Relaxed point defects in Al3BN4 (Cm)

Each is one defect in a periodic cell, named by the atoms that it adds and removes. Nearby atoms may have rearranged, and its site needn't be the most stable one. Unless it was free, the lattice is the bulk crystal's, which may come from another functional.

Fe in place of one Al atom (Al35B12FeN48, charge -3, atomic moments summing to 3.6 μB), loosely relaxed in r2SCAN:
96
Lattice="4.7985 0 -9.1601 2.3992 8.9788 -4.58 10.8355 0 0.0011" pbc="T T T"
B 15.035 8.963 -13.5
N 9.768 8.898 -12.909
N 15.121 7.586 -12.622
N 6.873 5.992 -11.99
N 12.199 7.529 -12.032
N 6.815 8.958 -12.043
Al 11.279 6.022 -11.605
Al 16.759 7.481 -11.574
Al 13.83 7.464 -11.223
Fe 8.666 8.975 -11.182
Al 8.437 6.002 -11.085
Al 13.844 4.54 -11.017
N 13.87 8.914 -10.029
N 13.848 6.069 -9.949
N 8.392 7.407 -9.892
N 13.895 3.021 -9.842
N 8.459 4.541 -9.83
N 5.825 1.439 -9.712
N 11.18 6.055 -9.704
N 5.745 7.44 -9.683
N 11.197 2.983 -9.613
N 5.79 4.498 -9.647
N 11.244 8.942 -9.62
B 7.217 1.061 -9.257
Al 10.179 1.49 -9.177
Al 15.585 5.953 -9.188
B 12.583 6.515 -9.234
Al 10.098 7.509 -9.234
B 12.606 8.455 -9.235
Al 15.565 8.917 -9.225
Al 4.883 2.977 -9.123
Al 10.27 4.515 -9.119
B 7.191 7.383 -8.945
B 12.628 2.921 -8.768
B 7.226 4.583 -8.778
N 12.677 1.344 -7.977
N 7.255 6.083 -7.952
N 12.705 7.474 -7.996
N 7.28 8.943 -8.036
N 7.258 3.445 -7.707
N 12.678 3.967 -7.654
N 9.75 1.508 -7.411
N 4.477 2.923 -7.361
N 9.876 4.523 -7.35
N 4.37 5.905 -7.416
N 9.83 7.501 -7.424
Al 8.725 0.008 -6.991
Al 14.33 1.444 -7.014
Al 8.867 3.052 -6.957
Al 8.899 6.001 -6.96
Al 14.317 7.437 -7.01
Al 14.297 4.377 -6.937
Al 11.375 1.459 -6.553
Al 6.002 8.948 -6.645
Al 5.989 5.905 -6.536
Al 11.416 7.468 -6.532
Al 6.011 3.021 -6.398
Al 11.416 4.39 -6.399
N 6.061 7.452 -5.524
N 11.504 5.979 -5.373
N 11.437 2.861 -5.271
N 6.063 4.521 -5.266
N 6.024 1.532 -5.231
N 3.353 7.449 -5.17
N 3.408 1.396 -5.094
N 8.828 2.946 -5.053
N 3.396 4.466 -5.06
N 8.792 6.014 -5.082
B 4.816 1.063 -4.559
Al 7.806 1.455 -4.576
Al 2.459 2.952 -4.557
Al 13.244 5.962 -4.601
Al 7.754 7.492 -4.647
Al 13.211 8.935 -4.619
Al 7.872 4.491 -4.545
B 10.2 2.646 -4.387
B 4.82 7.47 -4.443
B 4.826 4.587 -4.211
B 10.236 6.082 -4.241
N 4.882 6.139 -3.444
N 10.255 1.885 -3.165
N 10.296 4.972 -3.168
N 4.867 3.506 -3.103
N 1.957 0.007 -2.876
N 7.389 1.553 -2.797
N 2.024 3.04 -2.803
N 7.484 4.532 -2.778
Al 6.508 0.024 -2.403
Al 11.89 1.559 -2.431
Al 11.898 4.555 -2.377
Al 6.476 3.084 -2.342
Al 8.974 1.593 -1.874
Al 3.584 3.122 -1.863
N 9.081 0.015 -0.859
N 3.651 1.472 -0.908
N 6.358 0.001 -0.541

Fe in place of one Al atom (Al35B12FeN48, charge -2, atomic moments summing to 2.9 μB), loosely relaxed in r2SCAN:
96
Lattice="4.7985 0 -9.1601 2.3992 8.9788 -4.58 10.8355 0 0.0011" pbc="T T T"
N 9.702 8.867 -12.688
N 15.042 7.964 -12.383
N 6.823 6.084 -11.99
N 12.216 7.455 -11.988
Al 11.286 5.963 -11.575
Al 16.674 7.597 -11.615
Al 11.223 8.941 -11.584
Al 13.84 4.569 -11.062
Al 8.421 6.041 -11.124
Al 13.797 7.523 -11.099
Fe 8.349 8.977 -11.018
N 13.934 3.042 -9.964
N 8.392 4.575 -9.881
N 13.877 6.044 -9.911
N 8.483 7.38 -9.853
N 13.802 8.964 -9.916
N 5.777 1.499 -9.698
N 11.211 3.01 -9.665
N 5.809 4.569 -9.661
N 11.198 5.966 -9.669
N 5.779 7.554 -9.721
N 11.178 8.934 -9.655
B 7.237 7.981 -9.304
Al 10.218 1.49 -9.202
Al 4.873 3.024 -9.15
Al 10.19 4.479 -9.175
Al 4.82 6.055 -9.157
Al 10.198 7.441 -9.146
B 7.191 4.816 -8.979
B 12.615 0.042 -8.898
B 12.634 3.019 -8.922
B 12.625 5.983 -8.915
B 12.587 8.881 -8.941
B 7.198 1.361 -8.824
N 12.705 1.695 -8.005
N 12.709 4.548 -7.954
N 7.286 8.959 -8.036
N 12.656 7.491 -7.94
N 7.26 2.501 -7.78
N 7.255 5.549 -7.742
N 4.365 0.077 -7.503
N 9.865 1.405 -7.424
N 4.435 3.047 -7.392
N 9.846 4.381 -7.395
N 4.42 6.02 -7.397
N 9.786 7.418 -7.374
Al 14.314 1.548 -7.04
Al 8.869 2.872 -7.01
Al 14.33 4.525 -6.96
Al 8.882 5.873 -6.975
Al 14.307 7.503 -6.984
Al 8.894 8.964 -6.985
Al 11.462 1.416 -6.588
Al 6.008 2.939 -6.47
Al 11.436 4.402 -6.525
Al 5.993 5.909 -6.464
Al 11.373 7.459 -6.476
Al 6.02 8.978 -6.549
N 11.484 2.878 -5.361
N 11.454 5.905 -5.367
N 6.135 7.465 -5.441
N 6.058 4.46 -5.295
N 6.037 1.593 -5.217
N 3.37 1.444 -5.139
N 8.858 2.884 -5.082
N 3.363 4.504 -5.084
N 8.844 5.895 -5.079
N 3.356 7.484 -5.14
N 8.799 8.976 -5.113
B 4.817 0.988 -4.692
Al 13.147 0.005 -4.626
Al 7.76 1.445 -4.581
Al 2.483 2.972 -4.551
Al 7.827 4.412 -4.577
Al 13.235 5.997 -4.591
Al 7.866 7.451 -4.589
B 10.236 2.558 -4.529
B 10.22 5.65 -4.446
B 4.83 7.505 -4.348
B 4.826 4.553 -4.215
N 10.29 1.49 -3.399
N 4.884 6.121 -3.428
N 10.316 4.852 -3.231
N 4.83 3.506 -3.103
N 2.012 0.021 -2.845
N 7.398 1.516 -2.802
N 1.979 3.048 -2.81
N 7.483 4.491 -2.813
Al 11.929 1.523 -2.389
Al 6.451 3.05 -2.388
Al 11.931 4.591 -2.391
Al 8.998 1.536 -1.923
Al 3.56 3.084 -1.857
N 9.065 0.012 -0.826
N 3.705 1.506 -0.849
Al 10.838 0.014 -0.05

Fe in place of one Al atom (Al35B12FeN48, atomic moments summing to 4.6 μB), loosely relaxed in r2SCAN:
96
Lattice="4.7985 0 -9.1601 2.3992 8.9788 -4.58 10.8355 0 0.0011" pbc="T T T"
N 9.774 8.822 -12.731
N 15.088 8.051 -12.3
N 6.811 6.093 -11.998
N 12.253 7.433 -11.999
Al 11.298 5.965 -11.572
Al 16.699 7.599 -11.58
Al 11.317 8.933 -11.599
Al 13.822 4.574 -11.066
Al 8.41 6.069 -11.148
Al 13.813 7.528 -11.081
N 13.934 3.047 -9.977
N 8.413 4.605 -9.926
N 13.867 6.044 -9.906
N 8.427 7.534 -9.931
N 13.801 8.965 -9.893
N 5.794 1.498 -9.68
N 11.206 3.011 -9.672
N 5.819 4.58 -9.666
N 11.175 5.985 -9.673
N 5.807 7.559 -9.672
N 11.159 8.948 -9.682
Al 10.228 1.492 -9.201
Al 4.862 3.028 -9.164
Al 10.202 4.485 -9.168
Al 15.626 6.046 -9.151
Al 10.19 7.465 -9.151
B 7.19 7.841 -9.132
B 7.192 4.877 -9.045
B 12.633 0.093 -8.865
B 7.232 1.366 -8.861
B 12.645 3.037 -8.924
B 12.611 6.008 -8.909
B 12.579 8.904 -8.929
N 12.733 1.684 -8.026
N 12.694 4.536 -7.971
N 12.643 7.49 -7.947
N 7.266 5.655 -7.819
N 7.261 2.373 -7.671
N 4.461 0.079 -7.445
N 9.904 1.411 -7.43
N 4.432 3.047 -7.403
N 9.816 4.372 -7.4
N 4.412 6.012 -7.393
N 9.769 7.424 -7.388
Al 14.322 1.551 -7.02
Al 8.889 2.845 -6.984
Al 14.31 4.519 -6.971
Al 8.886 5.876 -6.975
Al 14.29 7.494 -6.982
Al 8.895 8.964 -6.966
Fe 6.147 0.112 -6.63
Al 11.493 1.393 -6.594
Al 5.982 2.94 -6.464
Al 11.42 4.393 -6.541
Al 5.995 5.898 -6.487
Al 11.365 7.459 -6.479
Al 5.991 8.97 -6.517
N 11.469 2.873 -5.371
N 11.446 5.897 -5.379
N 6.129 7.438 -5.442
N 6.064 4.437 -5.315
N 5.972 1.524 -5.245
N 3.361 1.469 -5.101
N 8.844 2.883 -5.074
N 3.362 4.487 -5.087
N 8.844 5.895 -5.089
N 3.37 7.471 -5.126
N 8.808 8.976 -5.103
Al 13.14 0.011 -4.598
Al 7.751 1.45 -4.574
Al 2.417 2.988 -4.556
Al 7.83 4.415 -4.567
Al 13.227 5.986 -4.602
Al 7.872 7.444 -4.599
B 10.223 2.546 -4.537
B 10.219 5.631 -4.464
B 4.749 1.286 -4.448
B 4.848 7.444 -4.381
B 4.806 4.477 -4.259
N 4.861 0.011 -3.454
N 10.281 1.468 -3.409
N 4.887 6.042 -3.419
N 4.82 3.269 -3.224
N 10.299 4.866 -3.229
N 1.999 0.017 -2.824
N 7.396 1.501 -2.804
N 1.953 3.051 -2.806
N 7.455 4.478 -2.81
Al 11.91 1.519 -2.384
Al 6.46 3.026 -2.383
Al 11.911 4.598 -2.4
Al 9.003 1.532 -1.925
Al 3.544 3.069 -1.878
N 9.076 0.012 -0.803
N 3.684 1.512 -0.822
Al 10.843 0.009 -0.059

Fe in place of one Al atom (Al35B12FeN48, charge +2, atomic moments summing to 2.8 μB), loosely relaxed in r2SCAN:
96
Lattice="4.7985 0 -9.1601 2.3992 8.9788 -4.58 10.8355 0 0.0011" pbc="T T T"
B 15.047 8.892 -13.366
N 15.123 7.38 -12.613
N 9.672 8.451 -12.358
N 6.814 6.01 -12.011
N 12.248 7.447 -12.009
N 6.942 8.938 -11.963
Al 11.309 5.949 -11.593
Al 16.711 7.483 -11.566
Al 11.306 8.915 -11.507
Al 13.822 4.493 -11.188
Al 8.399 6.008 -11.169
Al 13.859 7.446 -11.177
Fe 8.533 8.952 -11.102
N 8.454 4.555 -10.001
N 13.843 5.97 -10.013
N 13.798 3.099 -9.885
N 8.406 7.49 -9.927
N 13.826 8.848 -9.886
N 8.403 1.576 -9.834
N 5.749 4.53 -9.69
N 11.158 5.986 -9.714
N 5.739 7.493 -9.681
N 5.821 1.618 -9.623
N 11.228 3.055 -9.64
N 11.313 8.847 -9.62
Al 10.156 4.522 -9.187
Al 15.572 5.999 -9.215
Al 10.178 7.465 -9.154
Al 10.26 1.524 -9.109
B 7.181 2.004 -9.092
Al 15.559 3.059 -9.144
B 12.584 3.435 -9.098
B 12.639 8.478 -9.084
Al 15.557 8.94 -9.133
B 7.19 4.603 -8.968
B 12.608 5.976 -8.975
B 7.124 7.482 -8.902
N 7.273 3.153 -8.043
N 12.677 4.556 -8.028
N 7.28 6.021 -8.026
N 12.695 7.379 -8.004
N 7.197 8.879 -7.907
N 12.728 0.984 -7.659
N 9.793 1.464 -7.354
N 4.369 2.939 -7.359
N 9.814 4.485 -7.424
N 4.404 5.991 -7.436
N 9.81 7.489 -7.398
Al 8.893 2.995 -6.957
Al 14.308 4.487 -7.013
Al 8.901 5.985 -6.974
Al 14.309 7.48 -6.972
Al 14.332 1.408 -6.865
Al 6.019 2.981 -6.56
Al 6.014 6.031 -6.588
Al 11.395 4.467 -6.53
Al 11.401 7.515 -6.508
Al 11.394 1.41 -6.419
N 6.635 1.451 -5.695
N 11.556 2.987 -5.383
N 6.027 4.513 -5.429
N 11.473 5.986 -5.438
N 6.032 7.475 -5.366
N 8.872 3.07 -5.088
N 3.41 4.549 -5.124
N 8.766 5.992 -5.116
N 3.382 7.47 -5.098
N 3.398 1.438 -4.966
Al 2.446 3.021 -4.586
Al 7.796 4.493 -4.614
B 4.795 4.832 -4.593
Al 13.163 6.013 -4.623
Al 7.809 7.491 -4.615
Al 8.143 1.485 -4.519
B 10.233 5.993 -4.359
B 4.785 7.358 -4.338
B 10.244 3.142 -4.242
B 4.468 1.31 -3.898
N 4.888 5.891 -3.485
N 10.313 4.625 -3.444
N 10.241 1.995 -3.164
N 4.858 2.492 -3.139
N 7.384 4.418 -2.853
N 1.93 0.06 -2.775
N 7.48 1.436 -2.831
N 2.056 3.057 -2.826
Al 6.484 0.004 -2.368
Al 11.862 1.618 -2.407
Al 6.495 2.883 -2.407
Al 11.91 4.523 -2.413
Al 3.608 3.015 -1.914
Al 3.496 0.037 -1.811
Al 9.001 1.57 -1.844
N 9.164 0.027 -0.77
N 6.399 0.018 -0.484
Al 0.083 0.038 -0.027

Ni in place of one Al atom (Al35B12N48Ni, charge -1, atomic moments summing to 1.8 μB), loosely relaxed in r2SCAN:
96
Lattice="4.7985 0 -9.1601 2.3992 8.9788 -4.58 10.8355 0 0.0011" pbc="T T T"
N 9.78 8.787 -12.752
N 15.096 8.029 -12.31
N 6.808 6.109 -11.985
N 12.253 7.421 -11.99
Al 11.295 5.955 -11.56
Al 16.734 7.648 -11.563
Al 11.277 8.915 -11.601
Al 13.817 4.567 -11.063
Al 8.404 6.124 -11.12
Al 13.826 7.53 -11.082
N 13.938 3.043 -9.971
N 8.431 4.589 -9.955
N 13.878 6.044 -9.908
N 8.425 7.538 -9.883
N 13.823 8.969 -9.892
N 5.794 1.497 -9.687
N 11.202 3.001 -9.676
N 5.824 4.586 -9.669
N 11.179 5.985 -9.663
N 5.827 7.604 -9.652
N 11.176 8.941 -9.671
Al 10.229 1.477 -9.193
Al 4.875 3.025 -9.16
Al 10.205 4.48 -9.171
Al 4.82 6.075 -9.159
Al 10.172 7.472 -9.152
B 7.221 7.966 -9.14
B 7.206 4.846 -9.043
B 12.652 0.075 -8.855
B 7.235 1.323 -8.857
B 12.657 3.022 -8.92
B 12.619 6.013 -8.905
B 12.596 8.899 -8.934
N 12.746 1.696 -8.003
N 12.698 4.541 -7.96
N 12.652 7.482 -7.939
N 7.278 5.556 -7.793
N 7.271 2.362 -7.704
N 4.476 0.102 -7.424
N 9.901 1.388 -7.42
N 4.447 3.067 -7.405
N 9.825 4.355 -7.405
N 4.42 6.021 -7.403
N 9.782 7.407 -7.375
Al 14.364 1.555 -6.986
Al 8.884 2.829 -6.988
Al 14.321 4.527 -6.974
Al 8.893 5.857 -6.974
Al 14.302 7.504 -6.981
Al 8.902 8.95 -6.957
Ni 6.216 0.184 -6.578
Al 11.496 1.4 -6.589
Al 6.003 2.918 -6.476
Al 11.418 4.398 -6.542
Al 6.002 5.886 -6.499
Al 11.373 7.455 -6.465
Al 6.012 8.958 -6.518
N 11.446 2.886 -5.372
N 11.45 5.889 -5.366
N 6.146 7.416 -5.449
N 11.497 8.978 -5.372
N 6.052 4.44 -5.321
N 5.981 1.594 -5.201
N 3.346 1.546 -5.081
N 8.839 2.875 -5.07
N 3.36 4.493 -5.084
N 8.842 5.875 -5.083
N 3.378 7.465 -5.13
N 8.818 8.965 -5.088
Al 13.179 0.061 -4.588
Al 7.733 1.437 -4.583
Al 13.201 3.012 -4.568
Al 7.815 4.4 -4.571
Al 13.233 5.998 -4.584
Al 7.879 7.432 -4.593
B 10.212 2.551 -4.528
B 10.217 5.621 -4.454
B 4.857 7.463 -4.401
B 4.777 1.592 -4.309
B 4.805 4.466 -4.31
N 4.876 0.052 -3.406
N 10.291 1.478 -3.403
N 4.883 5.962 -3.395
N 4.82 3.039 -3.321
N 10.294 4.849 -3.23
N 2.01 0.024 -2.815
N 7.435 1.471 -2.794
N 1.953 3.066 -2.806
N 7.437 4.453 -2.807
Al 11.92 1.523 -2.381
Al 6.482 2.971 -2.384
Al 11.914 4.614 -2.394
Al 9.026 1.514 -1.908
Al 3.544 3.034 -1.886
N 3.695 1.498 -0.824
Al 0.034 0.008 -0.005

Ni in place of one Al atom (Al35B12N48Ni, charge +1), loosely relaxed in r2SCAN:
96
Lattice="4.7985 0 -9.1601 2.3992 8.9788 -4.58 10.8355 0 0.0011" pbc="T T T"
N 9.671 8.328 -12.37
N 15.142 8.126 -12.247
N 6.814 6.123 -11.986
N 12.289 7.389 -11.987
Al 11.3 5.929 -11.57
Al 16.753 7.639 -11.53
Al 11.316 8.851 -11.526
Al 8.418 6.112 -11.151
Al 13.802 4.579 -11.077
Al 13.847 7.53 -11.059
N 13.904 3.054 -9.987
N 8.42 4.609 -9.979
N 13.867 6.04 -9.901
N 8.398 7.574 -9.871
N 13.795 8.968 -9.874
N 5.809 1.591 -9.694
N 11.169 3 -9.681
N 5.807 4.61 -9.674
N 11.164 5.981 -9.677
N 5.803 7.611 -9.632
N 11.166 8.933 -9.647
Al 4.899 0.029 -9.171
Al 10.202 1.487 -9.182
Al 15.63 3.084 -9.178
Al 10.185 4.484 -9.179
B 7.186 1.842 -9.063
B 7.189 4.894 -9.072
Al 4.792 6.082 -9.144
Al 10.206 7.462 -9.113
B 7.152 7.938 -9.048
B 12.634 3.041 -8.933
B 12.611 5.995 -8.908
B 12.588 8.904 -8.901
B 12.667 0.157 -8.814
N 12.729 1.694 -8.025
N 12.677 4.534 -7.978
N 7.276 5.696 -7.858
N 12.634 7.487 -7.919
N 7.266 2.514 -7.795
N 4.562 0.109 -7.384
N 9.847 1.359 -7.419
N 4.412 3.054 -7.42
N 9.802 4.369 -7.416
N 4.41 6.02 -7.388
N 9.778 7.423 -7.355
Al 14.335 1.556 -6.971
Al 8.891 2.844 -6.992
Al 14.298 4.527 -6.979
Al 8.887 5.877 -6.977
Al 14.285 7.495 -6.962
Al 8.876 8.949 -6.938
Al 11.47 1.377 -6.593
Al 11.398 4.404 -6.555
Ni 6.213 0.023 -6.528
Al 5.971 2.903 -6.514
Al 5.998 5.899 -6.498
Al 5.947 8.96 -6.459
Al 11.369 7.475 -6.436
N 11.41 2.877 -5.396
N 6.058 4.394 -5.365
N 11.434 5.889 -5.369
N 6.105 7.416 -5.372
N 5.949 1.48 -5.282
N 3.323 1.529 -5.083
N 8.806 2.858 -5.091
N 3.338 4.476 -5.102
N 8.828 5.875 -5.09
N 3.385 7.449 -5.095
Al 13.142 0.06 -4.57
Al 7.731 1.416 -4.57
Al 13.165 3.009 -4.601
Al 7.808 4.392 -4.584
Al 13.204 5.982 -4.593
Al 7.881 7.433 -4.589
B 10.186 2.539 -4.548
B 10.204 5.609 -4.469
B 4.741 1.565 -4.315
B 4.799 4.416 -4.34
B 4.824 7.255 -4.312
N 4.83 0.045 -3.362
N 10.267 1.483 -3.411
N 4.835 2.978 -3.377
N 4.882 5.809 -3.434
N 10.284 4.875 -3.232
N 1.972 0.034 -2.791
N 7.412 1.459 -2.799
N 1.944 3.085 -2.834
N 7.43 4.435 -2.823
Al 11.894 1.553 -2.418
Al 6.479 2.962 -2.386
Al 11.904 4.632 -2.401
Al 3.553 3.076 -1.962
Al 9.006 1.522 -1.914
N 9.14 0.033 -0.757
N 3.62 1.569 -0.801
N 6.406 0 -0.492

Ni in place of one Al atom (Al35B12N48Ni, charge +3), loosely relaxed in r2SCAN:
96
Lattice="4.7985 0 -9.1601 2.3992 8.9788 -4.58 10.8355 0 0.0011" pbc="T T T"
Al 7.266 8.923 -13.692
B 15.046 8.847 -13.328
N 15.052 7.32 -12.572
N 6.771 5.929 -12.032
N 12.169 7.554 -12.005
N 6.905 8.836 -11.897
Al 11.292 6.023 -11.585
Al 16.66 7.405 -11.57
Al 13.806 4.52 -11.203
Al 8.379 5.949 -11.228
Al 13.791 7.509 -11.107
Ni 8.426 8.878 -10.923
N 13.825 3.064 -9.963
N 8.42 4.515 -10.042
N 13.811 5.984 -10.02
N 8.324 7.352 -9.927
N 8.415 1.55 -9.779
N 13.879 8.906 -9.821
N 11.22 3.08 -9.7
N 5.709 4.469 -9.714
N 11.135 6.018 -9.715
N 5.757 7.375 -9.665
N 5.78 1.495 -9.592
N 11.289 8.887 -9.62
Al 15.565 2.973 -9.173
B 12.587 3.425 -9.16
Al 10.132 4.542 -9.237
Al 15.509 5.922 -9.211
Al 10.17 7.506 -9.164
Al 10.277 1.534 -9.125
B 7.105 7.019 -9.132
Al 4.818 8.907 -9.098
B 7.178 4.491 -9.004
B 12.587 6.03 -8.97
B 7.183 1.797 -8.834
B 12.666 8.752 -8.794
N 7.278 3.247 -8.075
N 12.689 4.509 -8.071
N 7.251 5.963 -8.046
N 12.672 7.326 -7.963
N 12.761 0.948 -7.629
N 9.808 4.558 -7.468
N 7.336 0.872 -7.433
N 9.917 1.581 -7.352
N 4.364 2.895 -7.392
N 4.38 5.913 -7.431
N 9.753 7.584 -7.411
N 4.396 8.915 -7.333
Al 8.912 3.058 -7.019
Al 14.287 4.419 -7
Al 8.885 6.047 -7.006
Al 14.296 7.412 -6.984
Al 9.007 0.1 -6.851
Al 14.368 1.363 -6.851
Al 6.015 3.074 -6.68
Al 11.414 4.537 -6.642
Al 5.989 5.943 -6.601
Al 11.366 7.518 -6.515
Al 11.461 1.421 -6.398
N 6.881 1.449 -6.272
N 11.484 3.085 -5.406
N 6.028 4.424 -5.429
N 11.433 5.99 -5.447
N 6.013 7.394 -5.367
N 11.503 8.9 -5.216
N 8.916 3.129 -5.116
N 3.333 4.453 -5.126
N 8.745 6.003 -5.138
N 3.427 7.375 -5.068
N 3.393 1.486 -4.958
Al 13.174 2.998 -4.575
B 10.273 3.49 -4.596
Al 7.754 4.514 -4.635
Al 13.132 5.932 -4.637
B 4.788 6.979 -4.583
Al 7.812 7.507 -4.597
B 4.753 4.401 -4.41
B 10.193 6.037 -4.391
Al 8.601 1.511 -4.264
B 4.428 1.64 -3.868
N 10.308 4.531 -3.48
N 4.879 5.917 -3.485
N 4.819 3.074 -3.405
N 10.172 1.073 -3.16
N 4.79 0.524 -3.032
N 7.396 4.517 -2.874
N 7.485 1.559 -2.843
N 1.944 2.907 -2.812
Al 6.487 3.004 -2.457
Al 6.461 0.134 -2.357
Al 11.83 1.405 -2.359
Al 11.895 4.441 -2.413
Al 3.526 2.961 -1.879
Al 3.511 0.058 -1.758
Al 8.95 1.409 -1.724
N 6.416 0.022 -0.463

Ni in place of one Al atom (Al35B12N48Ni, charge -3), loosely relaxed in r2SCAN:
96
Lattice="4.7985 0 -9.1601 2.3992 8.9788 -4.58 10.8355 0 0.0011" pbc="T T T"
B 15.034 8.972 -13.526
N 9.765 8.875 -12.907
N 15.115 7.633 -12.593
N 6.873 6.018 -11.995
N 12.193 7.515 -11.994
Al 11.297 5.984 -11.577
Al 16.788 7.523 -11.563
Al 13.828 7.406 -11.187
Al 13.859 4.518 -11.066
Al 8.438 6.048 -11.093
N 13.85 8.865 -9.974
N 13.887 3.008 -9.9
N 8.424 4.539 -9.858
N 13.827 5.981 -9.915
N 8.435 7.409 -9.885
N 5.829 1.449 -9.714
N 11.197 2.981 -9.654
N 5.776 4.496 -9.657
N 11.183 5.959 -9.674
N 5.753 7.436 -9.693
N 11.323 8.871 -9.565
B 7.221 1.058 -9.226
Al 10.187 1.482 -9.182
Al 10.189 4.479 -9.156
Al 15.6 5.955 -9.194
Al 10.132 7.462 -9.209
Al 15.583 8.899 -9.207
Al 4.876 2.974 -9.133
B 12.643 8.506 -9.094
B 7.24 7.377 -8.957
B 12.621 2.979 -8.904
B 12.607 5.91 -8.932
B 7.218 4.593 -8.79
N 12.679 1.517 -7.953
N 7.272 6.077 -7.963
N 12.724 7.401 -7.991
N 7.277 8.928 -8.037
N 12.682 4.477 -7.932
N 7.239 3.462 -7.733
N 4.439 0.019 -7.432
N 9.764 1.489 -7.418
N 4.407 2.982 -7.381
N 9.86 4.486 -7.369
N 4.422 5.953 -7.418
N 9.839 7.482 -7.403
Al 8.704 0.027 -6.955
Al 14.343 1.461 -6.999
Al 8.833 3.014 -6.976
Al 14.315 4.472 -6.959
Al 8.901 5.983 -6.964
Al 14.337 7.451 -6.993
Ni 6.396 0.267 -6.65
Al 6.013 8.945 -6.631
Al 11.369 1.426 -6.549
Al 11.415 4.459 -6.451
Al 6.024 5.913 -6.533
Al 11.425 7.484 -6.521
Al 5.989 2.983 -6.441
N 6.084 7.455 -5.507
N 11.477 2.885 -5.351
N 11.486 5.998 -5.368
N 6.057 4.509 -5.289
N 5.954 1.588 -5.199
N 3.35 7.449 -5.164
N 3.376 1.391 -5.092
N 8.834 2.907 -5.074
N 3.361 4.48 -5.095
N 8.794 6.001 -5.078
Al 7.754 1.377 -4.689
B 4.796 1.045 -4.566
Al 2.471 2.958 -4.562
Al 7.861 4.459 -4.579
Al 13.233 5.974 -4.6
Al 7.766 7.488 -4.617
Al 2.408 8.95 -4.58
B 10.207 2.635 -4.444
B 4.83 7.464 -4.423
B 10.236 6.071 -4.258
B 4.853 4.595 -4.213
N 4.898 6.126 -3.443
N 10.297 1.853 -3.226
N 10.309 4.99 -3.176
N 4.859 3.508 -3.119
N 1.968 0.015 -2.862
N 7.406 1.52 -2.857
N 2.018 3.057 -2.818
N 7.493 4.503 -2.81
Al 6.51 0.01 -2.421
Al 11.914 1.567 -2.425
Al 6.475 3.051 -2.403
Al 11.913 4.58 -2.377
Al 8.988 1.57 -1.936
Al 3.578 3.122 -1.879
N 3.66 1.476 -0.902
N 9.09 0.029 -0.844
N 6.381 0.001 -0.538

Ni in place of one Al atom (Al35B12N48Ni, charge -2, atomic moments summing to 1 μB), loosely relaxed in r2SCAN:
96
Lattice="4.7985 0 -9.1601 2.3992 8.9788 -4.58 10.8355 0 0.0011" pbc="T T T"
B 15.027 8.974 -13.524
N 9.775 8.899 -12.88
N 15.106 7.63 -12.596
N 6.873 6.015 -11.992
N 12.205 7.498 -11.999
Al 11.297 5.977 -11.58
Al 16.764 7.51 -11.576
Al 11.145 8.964 -11.567
Al 13.834 7.402 -11.185
Al 13.862 4.522 -11.06
Al 8.437 6.017 -11.095
N 13.837 8.877 -9.984
N 13.892 3.013 -9.89
N 13.831 5.986 -9.911
N 8.448 7.419 -9.904
N 8.425 4.531 -9.85
N 5.831 1.444 -9.711
N 5.784 4.491 -9.65
N 11.185 5.958 -9.677
N 5.758 7.439 -9.697
N 11.193 2.984 -9.644
N 11.284 8.888 -9.607
B 7.225 1.066 -9.241
Al 10.183 1.485 -9.178
Al 10.194 4.479 -9.15
Al 15.605 5.955 -9.191
Al 10.147 7.45 -9.199
Al 15.587 8.91 -9.22
Al 4.877 2.975 -9.126
B 12.627 8.532 -9.109
B 7.229 7.388 -8.955
B 12.619 2.984 -8.901
B 12.609 5.914 -8.935
B 7.211 4.57 -8.789
N 7.297 8.927 -8.055
N 12.668 1.521 -7.954
N 7.277 6.075 -7.967
N 12.708 7.429 -8.002
N 12.682 4.484 -7.931
N 7.235 3.421 -7.715
N 4.401 0.012 -7.456
N 9.741 1.488 -7.41
N 4.41 2.98 -7.37
N 9.866 4.497 -7.366
N 4.421 5.962 -7.416
N 9.838 7.486 -7.406
Al 14.327 1.464 -7.006
Al 8.852 3.038 -6.97
Al 14.314 4.479 -6.962
Al 8.903 5.988 -6.96
Al 14.332 7.463 -7.005
Ni 6.277 0.019 -6.612
Al 11.363 1.438 -6.553
Al 6.019 8.948 -6.647
Al 6.023 5.931 -6.533
Al 11.421 7.487 -6.521
Al 5.971 3.033 -6.41
Al 11.422 4.468 -6.447
N 6.084 7.468 -5.504
N 11.492 6.004 -5.366
N 6.029 1.535 -5.264
N 11.482 2.889 -5.348
N 6.061 4.527 -5.278
N 3.358 7.46 -5.166
N 3.41 1.398 -5.098
N 8.837 2.916 -5.073
N 3.371 4.489 -5.094
N 8.799 6.002 -5.081
B 4.832 1.04 -4.597
Al 7.793 1.414 -4.607
Al 2.487 2.961 -4.56
Al 7.87 4.472 -4.568
Al 13.238 5.981 -4.598
Al 7.772 7.484 -4.622
Al 13.221 8.948 -4.6
B 10.217 2.646 -4.441
B 4.83 7.472 -4.43
B 10.237 6.073 -4.26
B 4.843 4.602 -4.214
N 4.897 6.134 -3.441
N 10.285 1.84 -3.231
N 10.308 4.987 -3.177
N 4.858 3.509 -3.121
N 1.974 0.021 -2.875
N 7.396 1.531 -2.824
N 2.015 3.053 -2.819
N 7.496 4.501 -2.803
Al 6.511 0.009 -2.409
Al 11.91 1.563 -2.43
Al 6.47 3.064 -2.384
Al 11.912 4.575 -2.378
Al 8.987 1.578 -1.918
Al 3.574 3.116 -1.88
N 3.659 1.471 -0.906
N 9.079 0.032 -0.848
N 6.375 0.004 -0.531
